Relaxed point defects in Cu2InGaS4 (I-4)

Each is one defect in a periodic cell, named by the atoms that it adds and removes. Nearby atoms may have rearranged, and its site needn't be the most stable one. Unless it was free, the lattice is the bulk crystal's, which may come from another functional.

Sb in place of one S atom (Cu12Ga6In6S23Sb, atomic moments summing to 0.6 μB), loosely relaxed in HSE06:
48
Lattice="2.6966 -8.0898 -5.4001 2.6966 8.0898 -5.4001 8.0898 -2.6966 5.4001" pbc="T T T"
Cu 5.472 -2.665 -8.123
Ga 8.131 -0.027 -8.051
Cu 5.178 2.877 -7.864
S 4.003 -3.932 -6.883
S 6.882 -1.47 -6.765
S 3.921 1.341 -6.733
In 5.444 -5.352 -5.447
Cu 2.744 -2.694 -5.42
Cu 8.162 -2.744 -5.378
In 5.45 -0.049 -5.397
Sb 3.722 -6.824 -3.984
S 6.848 -3.953 -3.968
S 12.147 -4.022 -3.99
S 4.016 -1.44 -3.978
S 9.426 -1.442 -3.975
S 6.832 1.424 -4.009
S 4.025 3.962 -4.011
Cu 8.097 -5.403 -2.681
Ga 5.43 -2.705 -2.724
Ga 10.787 -2.723 -2.695
Cu 2.739 0.026 -2.709
Cu 8.105 -0.015 -2.714
Ga 5.434 2.692 -2.743
S 9.466 -9.443 -1.502
S 4.18 1.319 -1.463
S 6.713 -6.708 -1.381
S 4.148 -4.083 -1.41
S 9.525 -4.105 -1.41
S 1.291 -1.285 -1.449
S 6.674 -1.297 -1.426
S 9.533 1.295 -1.438
S 6.693 4.079 -1.439
Cu 10.535 5.208 -0.219
In 8.128 -8.087 0.036
Cu 5.415 -5.404 -0.023
In 2.715 -2.662 0.011
In 8.111 -2.679 -0.008
Cu 5.39 -0.001 -0.023
Cu 10.768 0.02 0.021
In 8.054 2.636 -0.015
S 9.486 -6.587 1.416
S 6.693 -4.116 1.386
S 4.132 -1.27 1.414
S 9.495 -1.256 1.428
S 6.669 1.243 1.418
Ga 8.067 -5.361 2.686
Cu 5.391 -2.724 2.663
Ga 8.123 0.042 2.697

Sb in place of one S atom (Cu12Ga6In6S23Sb, charge -1), loosely relaxed in HSE06:
48
Lattice="2.6966 -8.0898 -5.4001 2.6966 8.0898 -5.4001 8.0898 -2.6966 5.4001" pbc="T T T"
Cu 5.451 -2.655 -8.131
Cu 5.264 2.856 -7.895
S 3.991 -3.934 -6.883
S 6.875 -1.462 -6.775
S 3.905 1.374 -6.73
In 5.417 -5.361 -5.412
Cu 2.731 -2.698 -5.409
Cu 8.155 -2.725 -5.384
In 5.434 -0.034 -5.43
Sb 3.738 -6.831 -3.981
S 12.129 -4.015 -4.006
S 6.849 -3.935 -3.961
S 4.021 -1.432 -3.985
S 9.431 -1.436 -3.978
S 6.82 1.426 -4.021
S 4.019 3.977 -4.019
Ga 5.419 2.695 -2.755
Ga 5.43 -8.088 -2.677
Cu 8.085 -5.398 -2.674
Ga 5.416 -2.706 -2.709
Ga 10.798 -2.711 -2.689
Cu 2.728 0.025 -2.71
Cu 8.098 -0.011 -2.723
Cu 8.084 5.346 -2.724
S 9.464 -9.482 -1.494
S 1.266 -1.309 -1.495
S 4.169 1.333 -1.47
S 6.722 -6.714 -1.361
S 9.522 -4.095 -1.404
S 4.136 -4.023 -1.359
S 6.674 -1.287 -1.426
S 9.509 1.298 -1.435
S 6.677 4.071 -1.436
Cu 10.619 5.225 -0.189
In 8.156 -8.095 0.033
Cu 5.406 -5.4 -0.038
In 8.096 -2.679 -0.002
In 2.695 -2.6 0.017
Cu 5.368 -0.001 -0.028
Cu 10.742 0.027 0.032
In 8.037 2.638 0.004
S 9.491 -6.607 1.432
S 6.682 -4.125 1.383
S 4.148 -1.275 1.439
S 9.473 -1.252 1.438
S 6.651 1.234 1.426
Ga 8.063 -5.386 2.667
Ga 8.096 0.029 2.724

Sb in place of one S atom (Cu12Ga6In6S23Sb, charge +1), loosely relaxed in HSE06:
48
Lattice="2.6966 -8.0898 -5.4001 2.6966 8.0898 -5.4001 8.0898 -2.6966 5.4001" pbc="T T T"
Cu 5.466 -2.673 -8.116
Ga 8.11 -0.049 -8.018
Cu 5.087 2.904 -7.829
S 3.994 -3.925 -6.88
S 6.866 -1.478 -6.748
S 3.918 1.323 -6.733
In 5.424 -5.353 -5.455
Cu 8.144 -2.761 -5.366
Cu 2.735 -2.687 -5.426
In 5.449 -0.054 -5.36
In 10.783 0.018 -5.351
Cu 2.692 2.717 -5.384
In 5.419 5.389 -5.375
Sb 3.664 -6.809 -3.96
S 6.828 -3.978 -3.97
S 12.165 -4.009 -3.98
S 3.993 -1.445 -3.97
S 9.401 -1.444 -3.97
S 6.829 1.429 -3.99
S 4.018 3.955 -3.997
Cu 8.093 -5.41 -2.682
Ga 5.422 -2.706 -2.736
Ga 10.763 -2.726 -2.699
Cu 2.732 0.024 -2.704
Cu 8.095 -0.02 -2.698
Ga 5.429 2.692 -2.721
S 9.465 -9.405 -1.493
S 4.134 -4.138 -1.452
S 6.687 -6.701 -1.392
S 9.513 -4.112 -1.416
S 1.305 -1.257 -1.402
S 6.649 -1.304 -1.423
S 4.164 1.314 -1.447
S 9.537 1.297 -1.434
S 6.692 4.092 -1.433
Cu 10.469 5.205 -0.243
Cu 5.406 -5.397 -0.007
In 8.108 -2.676 -0.015
Cu 5.39 0.006 -0.019
In 8.055 2.64 -0.023
S 9.468 -6.567 1.412
S 6.684 -4.098 1.392
S 4.114 -1.255 1.41
S 9.504 -1.26 1.418
S 6.673 1.252 1.414
Ga 8.05 -5.335 2.708
Cu 5.389 -2.695 2.675
Ga 8.138 0.056 2.672
